Relaxed point defects in BaSn2O5 (P-1)

Each is one defect in a periodic cell, named by the atoms that it adds and removes. Nearby atoms may have rearranged, and its site needn't be the most stable one. Unless it was free, the lattice is the bulk crystal's, which may come from another functional.

O in place of one Ba atom (Ba7O41Sn16, charge +1, atomic moments summing to 0.9 μB), loosely relaxed in r2SCAN:
64
Lattice="-6.0849 4.6455 -5.7841 -7.5081 3.4498 6.2549 8.1045 8.0017 0.0324" pbc="T T T"
O -4.237 7.82 -4.659
O -1.587 9.436 -4.664
O 1.111 10.847 -4.736
O -3.899 4.609 -4.574
Ba -6.099 4.564 -3.154
Ba -2.671 8.14 -2.451
Ba 2.888 8.055 -2.533
Ba -8.104 8.294 -2.296
O -1.635 6.112 -1.118
O 5.916 8.054 -1.148
O -1.779 3.148 -0.988
O 0.865 4.751 -0.987
O -7.132 6.208 -1.008
O 3.664 6.249 -0.984
O -4.795 8.126 -0.885
O -10.239 8.094 -0.79
O 0.528 8.062 -0.782
O -1.79 9.932 -0.795
O 3.608 9.987 -0.826
O 0.944 11.327 -0.815
O -4.408 14.214 -0.796
O -4.511 5.055 -0.695
O -4.527 11.302 -0.689
O -1.905 12.865 -0.715
O -7.166 9.897 -0.6
Sn -2.631 4.762 -0.025
Sn 2.725 4.796 -0.017
Sn 0.026 6.326 0.101
Sn 5.407 6.452 0.07
Sn 5.368 9.525 0.123
Sn -0.025 9.743 0.122
Sn 0.041 3.09 0.153
Sn -8.174 4.936 0.16
Sn -5.544 6.617 0.207
Sn -5.486 12.927 0.345
Sn -5.422 3.27 0.364
Sn -10.868 6.555 0.404
Sn -5.415 9.646 0.392
Sn -2.756 11.253 0.433
Sn -10.824 9.61 0.45
Sn -8.148 11.287 0.465
O -0.92 4.753 1.128
O -3.565 3.372 1.236
O 1.674 6.101 1.219
O -1.092 1.891 1.308
O -6.333 4.922 1.287
O 4.825 7.994 1.344
O -0.855 11.275 1.311
O -9.095 6.198 1.386
O -3.224 6.467 1.374
O -1.25 7.688 1.395
O 1.558 9.906 1.443
O -6.041 8.019 1.517
O -6.295 11.307 1.494
O -3.663 12.898 1.452
O -3.759 9.949 1.558
O -9.168 9.982 1.668
O -2.513 7.516 1.889
Ba 2.672 7.893 2.818
Ba -8.192 7.969 2.963
Ba 0.576 11.518 3.666
O -3.893 6.626 5.242
O -1.241 8.276 5.209
O -6.538 5.211 5.262

O in place of one Ba atom (Ba7O41Sn16, charge -1, atomic moments summing to 0.9 μB), loosely relaxed in r2SCAN:
64
Lattice="-6.0849 4.6455 -5.7841 -7.5081 3.4498 6.2549 8.1045 8.0017 0.0324" pbc="T T T"
O -4.289 7.825 -4.672
O -1.625 9.427 -4.658
O 1.102 10.801 -4.722
O -3.954 4.605 -4.607
Ba -6.157 4.586 -3.149
Ba 2.811 8.004 -2.567
Ba -2.736 8.118 -2.422
Ba -8.131 8.283 -2.303
O -1.68 6.151 -1.062
O 5.956 8.056 -1.117
O 0.835 4.786 -0.988
O -7.101 6.221 -0.95
O 3.666 6.249 -0.987
O -1.837 3.228 -0.941
O -4.6 4.818 -0.891
O 0.493 8.044 -0.938
O -4.879 8.098 -0.918
O 3.575 9.855 -0.885
O 0.872 11.292 -0.879
O -10.297 8.094 -0.798
O -1.828 9.926 -0.83
O -4.438 14.202 -0.798
O -4.556 11.295 -0.712
O -1.923 12.874 -0.721
O -7.221 9.928 -0.637
Sn 2.691 4.808 -0.022
Sn -2.769 4.864 0.091
Sn -0.013 6.38 0.121
Sn 5.401 6.458 0.085
Sn 5.338 9.552 0.119
Sn -0.049 9.694 0.091
Sn -0.032 3.149 0.15
Sn -8.168 4.931 0.159
Sn -5.421 6.538 0.319
Sn 2.662 11.227 0.274
Sn -5.506 12.893 0.334
Sn -10.894 6.533 0.402
Sn -10.901 9.622 0.426
Sn -5.472 9.598 0.357
Sn -2.783 11.225 0.417
Sn -8.2 11.282 0.466
O -3.619 3.204 1.214
O -0.944 4.803 1.162
O 1.676 6.125 1.191
O -1.108 1.911 1.315
O -6.391 4.819 1.278
O -3.679 6.182 1.257
O -0.891 11.261 1.282
O -9.13 6.189 1.392
O -0.75 8.046 1.43
O 4.838 7.985 1.352
O 1.572 9.88 1.356
O -3.69 12.876 1.446
O -6.172 8.027 1.475
O -3.825 9.942 1.533
O -6.35 11.284 1.475
O -9.235 9.97 1.654
O -0.276 8.151 2.695
Ba 2.657 7.907 2.799
Ba -8.26 7.97 2.987
Ba 0.572 11.472 3.61
O -6.617 5.244 5.246
O -3.945 6.636 5.238
O -1.283 8.277 5.234

O in place of one Ba atom (Ba7O41Sn16, charge -3, atomic moments summing to 0.9 μB), loosely relaxed in r2SCAN:
64
Lattice="-6.0849 4.6455 -5.7841 -7.5081 3.4498 6.2549 8.1045 8.0017 0.0324" pbc="T T T"
O 1.127 10.767 -4.78
O -4.234 7.756 -4.724
O -1.573 9.391 -4.734
Ba -6.228 4.556 -3.217
Ba 2.9 7.907 -2.514
Ba -2.699 8.123 -2.488
Ba -8.102 8.244 -2.365
O -1.651 6.148 -1.121
O 0.595 7.998 -1.08
O -1.792 3.211 -0.995
O -4.596 4.801 -0.965
O 0.863 4.839 -1.016
O -7.109 6.165 -1.012
O -4.878 8.073 -1
O -10.283 8.076 -0.85
O -1.759 9.882 -0.864
O 3.673 9.86 -0.916
O 0.894 11.212 -0.875
O -4.41 14.167 -0.854
O -4.523 11.263 -0.78
O -1.902 12.827 -0.79
O -7.198 9.9 -0.709
Sn 2.731 4.895 -0.079
Sn -2.744 4.872 0.012
O 3.371 7.002 -0.009
Sn 0.037 3.214 0.1
Sn 5.389 6.462 0.056
Sn 5.42 9.549 0.129
Sn -0.049 12.852 0.145
Sn -5.426 6.513 0.235
Sn -0.011 6.463 0.206
Sn -0.011 9.531 0.158
Sn 2.7 11.202 0.221
Sn -10.862 6.495 0.33
Sn -5.451 9.576 0.292
Sn -2.739 11.173 0.344
Sn -5.471 12.858 0.3
Sn -10.894 9.604 0.398
Sn -8.177 11.253 0.399
O -0.984 4.793 1.115
O -3.575 3.231 1.168
O -6.368 4.816 1.226
O -3.693 6.173 1.171
O -1 1.975 1.279
O -9.092 6.173 1.319
O -0.872 11.235 1.272
O 1.555 5.79 1.364
O -6.166 8.001 1.397
O -0.435 8.012 1.411
O 1.671 9.924 1.389
O -6.318 11.231 1.426
O -3.65 12.832 1.386
O 5.195 8.059 1.512
O -3.807 9.911 1.453
O -11.472 8.005 1.579
O -9.188 9.923 1.62
Ba 2.66 7.798 2.576
Ba -8.206 7.963 2.965
Ba 0.619 11.453 3.582
O -3.605 9.142 4.671
O -1.543 11.487 5.104
O -6.606 5.263 5.171
O -3.93 6.573 5.225
O -1.211 8.241 5.194

O in place of one Ba atom (Ba7O41Sn16, charge +3, atomic moments summing to 0.9 μB), loosely relaxed in r2SCAN:
64
Lattice="-6.0849 4.6455 -5.7841 -7.5081 3.4498 6.2549 8.1045 8.0017 0.0324" pbc="T T T"
O -1.624 9.428 -4.684
O -3.9 4.598 -4.58
O -4.265 7.807 -4.648
O 1.125 10.775 -4.619
Ba -6.063 4.597 -3.115
Ba 2.71 8.238 -2.498
Ba -2.663 8.123 -2.447
Ba -8.162 8.248 -2.327
O -1.654 6.106 -1.128
O 5.892 7.997 -1.078
O -1.795 3.135 -0.99
O 0.86 4.741 -0.995
O -7.124 6.22 -1.005
O 3.537 6.374 -0.858
O -4.778 8.115 -0.884
O -10.285 8.075 -0.815
O 0.505 8.077 -0.776
O 3.586 9.997 -0.803
O 0.923 11.324 -0.801
O -4.434 14.196 -0.77
O -4.516 5.049 -0.686
O -1.844 9.85 -0.683
O -7.217 9.96 -0.716
O -4.522 11.262 -0.652
O -1.907 12.866 -0.733
Sn 2.685 4.71 -0.014
Sn -2.636 4.752 -0.028
Sn 0.007 6.323 0.059
Sn 5.346 9.531 0.132
Sn 0.005 3.069 0.155
Sn -8.168 4.952 0.158
Sn 5.432 6.455 0.207
Sn -5.546 6.609 0.216
Sn -0.032 9.75 0.158
Sn -5.51 9.63 0.274
Sn -5.438 3.289 0.385
Sn -10.88 6.548 0.405
Sn -10.846 9.588 0.429
Sn -8.184 11.289 0.431
Sn -2.731 11.301 0.407
Sn -5.499 12.92 0.363
O -0.905 4.756 1.119
O 1.733 6.155 1.124
O -3.572 3.368 1.233
O -1.115 1.868 1.31
O -6.348 4.939 1.3
O -0.879 11.295 1.327
O -9.115 6.203 1.371
O -3.215 6.464 1.385
O -1.228 7.657 1.434
O 4.791 8.004 1.381
O -6.3 11.257 1.448
O -6.057 8.057 1.474
O 1.541 9.928 1.469
O -3.677 12.847 1.464
O -9.181 9.973 1.62
O -3.86 10.021 1.623
O -2.51 7.524 1.865
Ba 2.638 7.943 2.833
Ba -8.198 7.948 2.956
Ba 0.536 11.522 3.678
O -3.921 6.638 5.204
O -6.552 5.213 5.264
O -1.284 8.329 5.258

O in place of one Sn atom (Ba8O41Sn15, charge +2, atomic moments summing to 1.6 μB), loosely relaxed in r2SCAN:
64
Lattice="-6.0849 4.6455 -5.7841 -7.5081 3.4498 6.2549 8.1045 8.0017 0.0324" pbc="T T T"
O 1.138 10.797 -4.779
O -1.581 9.478 -4.736
O -4.288 8.19 -4.494
O -1.482 6.647 -4.327
Ba -6.26 4.524 -3.09
Ba 2.755 8.172 -2.54
Ba -2.689 8.192 -2.361
Ba -8.127 8.229 -2.273
O -1.663 6.093 -1.115
O 3.709 6.238 -1.126
O 6.015 8.065 -1.102
O 0.841 4.706 -0.958
O -7.111 6.184 -0.974
O 0.619 8.027 -0.995
O -1.675 3.155 -0.893
O -4.591 4.812 -0.887
O -4.906 8.107 -0.929
O -4.416 14.176 -0.871
O -10.693 8.337 -0.763
O 3.648 9.885 -0.837
O 0.886 11.231 -0.788
O -1.903 12.869 -0.78
O -1.763 9.909 -0.746
O -4.531 11.27 -0.701
O -7.24 9.911 -0.643
Sn 2.763 4.755 -0.156
Sn -2.743 4.839 0.05
Sn -0.07 6.478 0.133
Sn 5.417 6.481 0.073
Sn 5.408 9.556 0.15
Sn -8.153 4.886 0.16
Sn -0.014 9.566 0.226
Sn -5.414 3.218 0.287
Sn 0.028 3.252 0.345
Sn -5.431 6.524 0.257
O -11.289 9.154 0.275
Sn -5.483 9.6 0.345
Sn -5.504 12.88 0.293
Sn -2.8 14.424 0.338
Sn -2.753 11.207 0.411
Sn -8.192 11.3 0.446
O -3.551 3.248 1.225
O -0.97 4.879 1.22
O 1.719 6.02 1.163
O -3.656 6.197 1.201
O -9.133 6.35 1.219
O -6.381 4.868 1.292
O -0.908 11.32 1.344
O -1.031 1.936 1.4
O -0.582 7.986 1.411
O 4.879 7.992 1.369
O -11.513 8.195 1.382
O -6.341 11.284 1.436
O -3.678 12.898 1.418
O -6.001 8.012 1.549
O 1.62 9.932 1.471
O -3.814 9.962 1.564
Ba 2.628 7.883 2.76
Ba -2.815 7.947 2.874
Ba -8.135 7.89 3.036
Ba 0.577 11.486 3.584
O -3.811 6.692 5.145
O -1.236 8.288 5.124
O -6.461 4.966 5.573

O in place of one Sn atom (Ba8O41Sn15, charge -2), loosely relaxed in r2SCAN:
64
Lattice="-6.0849 4.6455 -5.7841 -7.5081 3.4498 6.2549 8.1045 8.0017 0.0324" pbc="T T T"
O 1.12 10.846 -4.787
O -1.517 9.46 -4.698
O -3.916 7.846 -4.566
O -3.918 4.579 -4.514
Ba -6.125 4.559 -3.133
Ba 2.607 7.924 -2.449
Ba -2.569 8.161 -2.368
Ba -8.054 8.253 -2.366
O -2.25 3.261 -1.187
O 1.019 5.186 -1.134
O -1.678 6.139 -1.082
O 3.775 6.06 -1.123
O -7.129 6.199 -0.989
O 0.469 8.101 -0.987
O -4.86 8.104 -0.947
O 3.4 9.777 -0.855
O -4.659 4.836 -0.834
O -10.346 8.206 -0.752
O 0.843 11.276 -0.775
O -4.399 14.229 -0.802
O -7.201 9.982 -0.7
O -1.815 9.98 -0.74
O -4.524 11.298 -0.689
O -1.917 12.904 -0.707
Sn 5.318 9.6 -0.141
Sn 2.617 4.781 0.018
Sn 5.412 6.477 0.032
O -0.035 2.559 0.078
Sn -2.695 4.819 0.068
Sn -8.169 4.909 0.188
Sn -0.018 6.419 0.221
Sn -5.447 3.229 0.294
Sn -5.45 6.527 0.252
Sn -5.463 9.606 0.306
Sn -0.066 9.592 0.259
Sn -5.462 12.92 0.328
Sn -10.851 6.584 0.415
Sn -8.157 11.273 0.534
Sn -2.76 11.273 0.459
Sn -10.84 9.669 0.635
O -0.93 1.725 0.884
O -3.589 3.16 1.213
O -3.733 6.164 1.236
O 4.905 8.068 1.234
O -6.401 4.878 1.318
O -1.131 5.077 1.349
O 1.763 6.156 1.255
O -9.081 6.248 1.371
O -0.912 11.297 1.393
O -6.064 8.04 1.488
O -0.592 8.039 1.459
O 1.588 9.976 1.508
O -6.287 11.296 1.451
O -3.683 12.896 1.464
O -3.8 9.92 1.552
O -9.041 9.877 1.697
Ba 2.688 7.953 2.753
Ba -2.777 7.862 2.889
Ba -8.155 7.872 3.229
Ba 0.637 11.548 3.635
O -1.624 11.452 4.951
O -3.855 6.597 5.209
O -1.206 8.253 5.156
O -6.689 5.17 5.502

O in place of one Sn atom (Ba8O41Sn15, charge -4), loosely relaxed in r2SCAN:
64
Lattice="-6.0849 4.6455 -5.7841 -7.5081 3.4498 6.2549 8.1045 8.0017 0.0324" pbc="T T T"
O -1.569 9.419 -4.679
O 1.066 10.798 -4.683
O -3.985 4.596 -4.574
O -4.02 7.839 -4.634
Ba -6.167 4.652 -3.153
Ba 2.685 7.981 -2.378
Ba -2.649 8.104 -2.412
Ba -8.062 8.225 -2.388
O 1.026 5.315 -1.139
O 3.789 6.028 -1.148
O 5.965 8.033 -1.095
O -1.683 6.165 -1.049
O 0.501 8.137 -0.978
O -2.069 3.247 -0.935
O -4.626 4.878 -0.861
O -7.151 6.226 -0.94
O -4.875 8.122 -0.931
O 3.552 9.803 -0.787
O 0.83 11.279 -0.81
O -10.25 8.128 -0.733
O -1.849 9.938 -0.75
O -7.193 10 -0.67
O -1.938 12.875 -0.7
O -4.424 14.208 -0.736
O -4.554 11.297 -0.649
Sn 2.588 4.771 -0.008
Sn -2.667 1.603 0.137
Sn -2.695 4.847 0.136
Sn 5.371 6.459 0.092
Sn -8.182 4.911 0.193
Sn -0.021 6.467 0.239
Sn -0.069 9.622 0.244
Sn -5.433 3.244 0.255
Sn -5.473 6.528 0.262
Sn -5.48 9.605 0.345
Sn -10.86 6.576 0.434
Sn -5.489 12.92 0.406
Sn -10.893 9.668 0.531
Sn -2.776 11.255 0.452
Sn -8.18 11.242 0.574
O -3.744 6.247 1.222
O -3.697 3.309 1.305
O -6.409 4.859 1.259
O 1.753 6.133 1.278
O 4.641 7.918 1.269
O -1.16 5.232 1.433
O -9.123 6.193 1.416
O -0.932 11.28 1.372
O -6.09 8.044 1.495
O -0.567 8.091 1.481
O 1.589 9.983 1.459
O -6.302 11.28 1.518
O -3.689 12.864 1.502
O -1.365 1.787 1.606
O -3.796 9.907 1.577
O -9.121 9.863 1.694
Ba 2.573 7.973 2.786
Ba -2.755 7.821 2.921
Ba -8.12 7.772 3.326
Ba 0.636 11.563 3.639
O -6.514 5.802 4.072
O -3.834 6.608 5.2
O -1.21 8.241 5.21
O -6.642 5.147 5.408

O in place of one Sn atom (Ba8O41Sn15, charge -6), loosely relaxed in r2SCAN:
64
Lattice="-6.0849 4.6455 -5.7841 -7.5081 3.4498 6.2549 8.1045 8.0017 0.0324" pbc="T T T"
O -4.004 7.842 -4.836
O -1.532 9.353 -4.701
O 1.139 10.683 -4.632
Ba -6.205 4.629 -3.175
Ba -2.686 8.084 -2.533
Ba 2.611 7.83 -2.374
Ba -8.024 8.214 -2.396
O 1.445 5.572 -1.616
O -2.38 3.116 -1.102
O -7.18 6.176 -0.959
O -1.846 6.363 -0.966
O 6.116 7.992 -0.986
O -4.9 8.081 -1.015
O 0.477 8.093 -0.951
O -4.701 4.787 -0.917
O -10.245 8.037 -0.851
O 0.837 11.25 -0.782
O -4.418 14.125 -0.778
O -7.161 9.939 -0.674
O -1.809 9.879 -0.743
O -4.521 11.228 -0.685
O -1.922 12.834 -0.714
O 3.45 9.589 -0.621
Sn 2.608 4.784 -0.2
O -0.367 4.44 -0.094
Sn 5.459 6.393 0.144
Sn -2.46 4.776 0.177
Sn -8.185 4.892 0.219
Sn -5.452 6.457 0.177
Sn 5.404 9.55 0.187
Sn -5.385 3.23 0.26
Sn -0.065 6.397 0.275
Sn -5.466 9.527 0.334
Sn -0.015 9.594 0.266
Sn -10.987 9.685 0.27
Sn -10.853 6.56 0.396
Sn -2.75 11.205 0.427
Sn -5.454 12.829 0.393
Sn -8.186 11.168 0.547
O 1.807 6.104 1.142
O -3.801 6.114 1.172
O -3.642 3.261 1.307
O -6.434 4.848 1.3
O -9.144 6.192 1.429
O 4.762 7.836 1.377
O -6.072 7.953 1.444
O -11.692 8.08 1.434
O -0.928 11.261 1.395
O -1.304 1.811 1.535
O -3.775 9.847 1.528
O 1.62 10.039 1.525
O -6.286 11.199 1.496
O -3.661 12.816 1.471
O -0.38 8.116 1.573
O -9.218 9.785 1.558
O -1.418 5.629 1.84
Ba 2.543 7.93 2.714
Ba -2.677 7.723 2.813
Ba -7.809 7.433 3.613
Ba 0.683 11.501 3.691
O -6.322 5.405 4.701
O -3.74 6.623 5.065
O -3.537 9.509 5.112
O -1.148 8.182 5.209

O in place of one Sn atom (Ba8O41Sn15, charge +1, atomic moments summing to 0.8 μB), loosely relaxed in r2SCAN:
64
Lattice="-6.0849 4.6455 -5.7841 -7.5081 3.4498 6.2549 8.1045 8.0017 0.0324" pbc="T T T"
O 1.148 10.807 -4.78
O -1.553 9.493 -4.693
O -4.22 8.012 -4.533
O -1.495 6.631 -4.318
Ba -6.246 4.533 -3.094
Ba 2.727 8.139 -2.508
Ba -2.708 8.164 -2.391
Ba -8.119 8.229 -2.272
O -1.654 6.108 -1.081
O 3.748 6.203 -1.136
O 0.534 8.07 -1.072
O 6.035 8.073 -1.107
O 0.84 4.692 -0.952
O -7.108 6.185 -0.963
O -1.648 3.163 -0.868
O -4.57 4.822 -0.87
O -4.913 8.108 -0.907
O 3.667 9.888 -0.85
O -4.421 14.154 -0.867
O -10.698 8.301 -0.806
O -1.791 9.942 -0.782
O 0.891 11.251 -0.804
O -1.897 12.873 -0.771
O -4.552 11.258 -0.696
O -7.275 9.906 -0.621
Sn 2.73 4.784 -0.047
Sn -2.707 4.847 0.083
Sn -0.015 6.502 0.147
Sn 5.42 6.484 0.066
Sn 5.435 9.568 0.145
Sn -8.152 4.887 0.169
O -11.302 9.137 0.235
Sn -0.034 9.576 0.183
Sn -5.406 3.216 0.276
Sn -5.429 6.519 0.278
Sn -5.509 12.872 0.304
Sn -2.8 14.414 0.333
Sn 0.089 3.241 0.391
Sn -5.51 9.602 0.358
Sn -2.766 11.208 0.408
Sn -8.226 11.305 0.458
O 1.761 6.208 1.045
O -3.552 3.245 1.23
O -3.667 6.184 1.239
O -9.136 6.345 1.235
O -6.38 4.861 1.3
O -0.95 4.878 1.252
O -0.914 11.313 1.335
O -1.03 1.933 1.416
O -0.61 8.028 1.391
O 4.907 8.005 1.364
O -11.544 8.164 1.352
O 1.617 9.927 1.435
O -6.353 11.285 1.437
O -3.677 12.887 1.424
O -6.035 8.009 1.553
O -3.831 9.958 1.564
Ba 2.634 7.866 2.731
Ba -2.821 7.958 2.902
Ba -8.148 7.895 3.079
Ba 0.579 11.441 3.564
O -3.811 6.767 5.146
O -1.225 8.292 5.129
O -6.484 4.94 5.517

O in place of one Sn atom (Ba8O41Sn15, charge -1, atomic moments summing to 0.9 μB), loosely relaxed in r2SCAN:
64
Lattice="-6.0849 4.6455 -5.7841 -7.5081 3.4498 6.2549 8.1045 8.0017 0.0324" pbc="T T T"
O 1.117 10.84 -4.792
O -1.537 9.456 -4.703
O -4.013 7.804 -4.622
O -3.949 4.601 -4.549
Ba -6.109 4.473 -3.075
Ba 2.588 7.921 -2.474
Ba -2.583 8.16 -2.38
Ba -8.058 8.261 -2.362
O -2.115 3.213 -1.108
O 1.015 5.177 -1.142
O -1.688 6.128 -1.083
O 3.779 6.087 -1.118
O -7.115 6.189 -0.998
O -4.863 8.096 -0.953
O 0.471 8.094 -0.992
O 3.383 9.819 -0.901
O -4.633 4.815 -0.824
O -10.405 8.233 -0.783
O 0.837 11.277 -0.76
O -4.412 14.233 -0.81
O -7.214 9.973 -0.685
O -1.815 9.978 -0.743
O -4.525 11.295 -0.696
O -1.925 12.913 -0.709
Sn 5.256 9.591 -0.147
Sn 2.624 4.795 -0.004
Sn 5.422 6.478 0.029
Sn -2.685 4.812 0.085
O -0.005 2.558 0.167
Sn -8.174 4.919 0.185
Sn -0.014 6.418 0.216
Sn -5.442 6.519 0.247
Sn -5.454 3.235 0.313
Sn -5.46 9.602 0.301
Sn -0.068 9.583 0.255
Sn -5.463 12.913 0.317
Sn -10.868 6.583 0.397
Sn -8.146 11.291 0.532
Sn -2.761 11.273 0.459
Sn -10.784 9.657 0.632
O -0.835 1.78 0.948
O -3.582 3.12 1.21
O -3.731 6.143 1.249
O 4.938 8.089 1.238
O -6.405 4.881 1.325
O -1.109 5.061 1.344
O 1.768 6.128 1.258
O -9.086 6.292 1.339
O -6.286 11.3 1.443
O -0.913 11.305 1.39
O -6.052 8.033 1.483
O -0.587 8.029 1.459
O -3.8 9.917 1.543
O 1.59 9.964 1.508
O -3.687 12.904 1.456
O -9.049 9.912 1.714
Ba 2.674 7.933 2.762
Ba -2.767 7.866 2.881
Ba -8.143 7.907 3.207
Ba 0.641 11.532 3.603
O -1.595 11.477 4.975
O -3.864 6.596 5.217
O -1.209 8.259 5.15
O -6.799 5.236 5.538

O in place of one Sn atom (Ba8O41Sn15, charge -3, atomic moments summing to 0.9 μB), loosely relaxed in r2SCAN:
64
Lattice="-6.0849 4.6455 -5.7841 -7.5081 3.4498 6.2549 8.1045 8.0017 0.0324" pbc="T T T"
O -4.049 7.792 -4.669
O -1.579 9.422 -4.68
O 1.063 10.817 -4.706
O -3.974 4.608 -4.573
Ba -6.184 4.639 -3.136
Ba 2.697 7.998 -2.382
Ba -2.678 8.137 -2.398
Ba -7.996 8.208 -2.42
O 0.995 5.235 -1.142
O 3.775 6.02 -1.147
O -1.705 6.174 -1.058
O 5.928 8.038 -1.116
O -2.063 3.241 -0.965
O 0.508 8.115 -0.982
O -7.145 6.219 -0.923
O -4.892 8.119 -0.914
O -4.64 4.867 -0.833
O 3.534 9.804 -0.767
O -1.844 9.95 -0.76
O 0.831 11.28 -0.784
O -4.429 14.249 -0.754
O -10.239 8.162 -0.709
O -4.562 11.307 -0.656
O -1.94 12.894 -0.698
O -7.206 9.987 -0.644
Sn 2.585 4.76 -0.012
Sn -2.683 1.613 0.138
Sn -2.698 4.836 0.127
Sn 5.356 6.469 0.095
Sn -8.183 4.912 0.2
Sn -0.026 6.45 0.224
Sn -0.072 9.606 0.231
Sn -5.438 3.239 0.29
Sn -5.474 6.525 0.285
Sn -10.858 6.574 0.425
Sn -5.485 9.605 0.362
Sn -2.786 11.258 0.44
Sn -5.484 12.942 0.39
Sn -10.761 9.652 0.617
Sn -8.146 11.284 0.574
O -3.747 6.224 1.24
O -3.679 3.288 1.311
O -6.423 4.856 1.313
O 1.746 6.109 1.267
O 4.651 7.932 1.275
O -1.153 5.208 1.409
O -9.122 6.202 1.423
O -0.95 11.28 1.366
O -1.289 1.783 1.525
O -6.086 8.041 1.529
O -0.577 8.079 1.468
O 1.56 9.988 1.489
O -6.286 11.307 1.514
O -3.689 12.886 1.483
O -3.797 9.915 1.572
O -9.054 9.912 1.759
Ba 2.577 7.957 2.77
Ba -2.762 7.829 2.913
Ba -8.197 7.867 3.276
Ba 0.485 11.465 3.594
O -6.456 5.833 4.138
O -3.822 6.585 5.224
O -1.21 8.259 5.195
O -6.558 5.115 5.304

O in place of one Sn atom (Ba8O41Sn15, charge -5, atomic moments summing to 0.9 μB), loosely relaxed in r2SCAN:
64
Lattice="-6.0849 4.6455 -5.7841 -7.5081 3.4498 6.2549 8.1045 8.0017 0.0324" pbc="T T T"
O -3.993 7.827 -4.797
O -1.537 9.354 -4.713
O 1.116 10.708 -4.658
Ba -6.163 4.602 -3.165
Ba -2.639 8.046 -2.509
Ba 2.625 7.848 -2.383
Ba -8.012 8.172 -2.413
O 1.278 5.533 -1.408
O -2.289 3.131 -1.09
O -1.701 6.175 -1.071
O -7.152 6.171 -0.954
O -4.874 8.084 -0.995
O 0.456 8.131 -1.029
O -4.641 4.805 -0.882
O -10.268 8.053 -0.875
O 0.844 11.267 -0.787
O -4.419 14.132 -0.779
O 3.469 9.657 -0.698
O -7.153 9.933 -0.694
O -1.826 9.889 -0.742
O -4.52 11.239 -0.67
O -1.914 12.846 -0.704
Sn 2.65 4.77 -0.13
Sn -2.571 4.783 0.15
Sn 5.443 6.391 0.1
Sn -8.178 4.896 0.223
Sn 0.009 6.408 0.181
Sn -5.458 6.483 0.2
Sn 5.402 9.535 0.154
Sn -0.024 9.603 0.235
Sn -5.399 3.228 0.262
Sn -5.456 9.541 0.33
Sn -10.995 9.694 0.265
O -0.433 4.369 0.357
Sn -10.847 6.567 0.384
Sn -2.75 11.216 0.443
Sn -5.458 12.844 0.395
Sn -8.179 11.153 0.536
O -3.759 6.206 1.143
O 1.808 6.107 1.171
O -3.645 3.278 1.293
O -6.412 4.857 1.302
O 4.681 7.832 1.285
O -9.125 6.217 1.419
O -11.673 8.087 1.43
O -0.915 11.264 1.392
O -1.348 1.721 1.547
O -6.083 7.978 1.465
O -0.404 8.07 1.482
O -3.774 9.858 1.55
O 1.612 10.013 1.5
O -6.29 11.204 1.493
O -3.661 12.833 1.478
O -9.205 9.777 1.558
O -1.426 5.594 1.784
Ba 2.553 7.926 2.739
Ba -2.645 7.759 2.835
Ba -7.867 7.457 3.553
Ba 0.713 11.526 3.698
O -6.363 5.471 4.735
O -3.75 6.626 5.071
O -3.581 9.47 5.071
O -1.155 8.181 5.199
O -1.428 11.432 5.206

Ba in place of one O atom (Ba9O39Sn16, charge +2), loosely relaxed in r2SCAN:
64
Lattice="-6.0849 4.6455 -5.7841 -7.5081 3.4498 6.2549 8.1045 8.0017 0.0324" pbc="T T T"
O -4.253 7.941 -4.714
O -1.696 9.49 -4.7
O 1.041 10.793 -4.718
O -3.784 4.617 -4.513
Ba -6.176 4.569 -3.206
Ba 2.709 8.185 -2.539
Ba -2.739 8.338 -2.4
Ba -8.137 8.205 -2.326
O 3.737 6.21 -1.194
O 0.45 8.123 -1.163
O 0.8 4.775 -1.109
O -7.169 6.162 -1.087
O -1.783 6.234 -1.098
O 5.933 8.071 -1.117
O -1.831 3.281 -0.961
O -4.95 8.209 -1.039
O -4.597 4.912 -0.927
O -10.396 8.193 -0.855
O 3.604 9.95 -0.902
O 0.85 11.296 -0.866
O -1.852 9.99 -0.793
O -1.975 12.912 -0.752
O -4.495 14.231 -0.784
O -7.304 9.987 -0.703
O -4.609 11.314 -0.704
Sn 2.656 4.926 -0.085
Sn -5.497 6.587 0.01
Sn -2.786 4.929 0.094
Sn 5.363 6.5 0.098
Sn -0.067 6.555 0.051
Sn -0.061 9.641 0.124
Sn 5.341 9.602 0.106
Sn -0.112 12.899 0.144
Sn -0.045 3.237 0.165
Sn -5.465 3.258 0.225
Sn -10.904 6.563 0.336
Sn -5.553 9.662 0.295
Sn -2.817 11.281 0.402
Sn -5.547 12.908 0.353
Sn -10.843 9.671 0.526
Sn -8.29 11.223 0.561
O 1.673 6.241 1.032
O -0.965 4.916 1.127
O -3.631 3.334 1.199
O -6.399 4.899 1.204
O -3.79 6.312 1.235
O -1.112 1.966 1.301
O -9.098 6.261 1.297
O 4.774 8.04 1.319
O -0.562 8.066 1.334
O -0.943 11.288 1.313
O -6.24 8.008 1.367
O 1.577 9.975 1.39
O -3.717 12.913 1.427
O -3.872 9.934 1.513
O -6.386 11.264 1.471
Ba 2.555 7.955 2.749
Ba -2.527 8.151 2.871
Ba -8.714 8.116 2.967
Ba -5.585 6.33 3.224
Ba 0.457 11.404 3.637
O -3.936 6.805 5.061
O -1.316 8.248 5.235
O -6.598 5.233 5.339
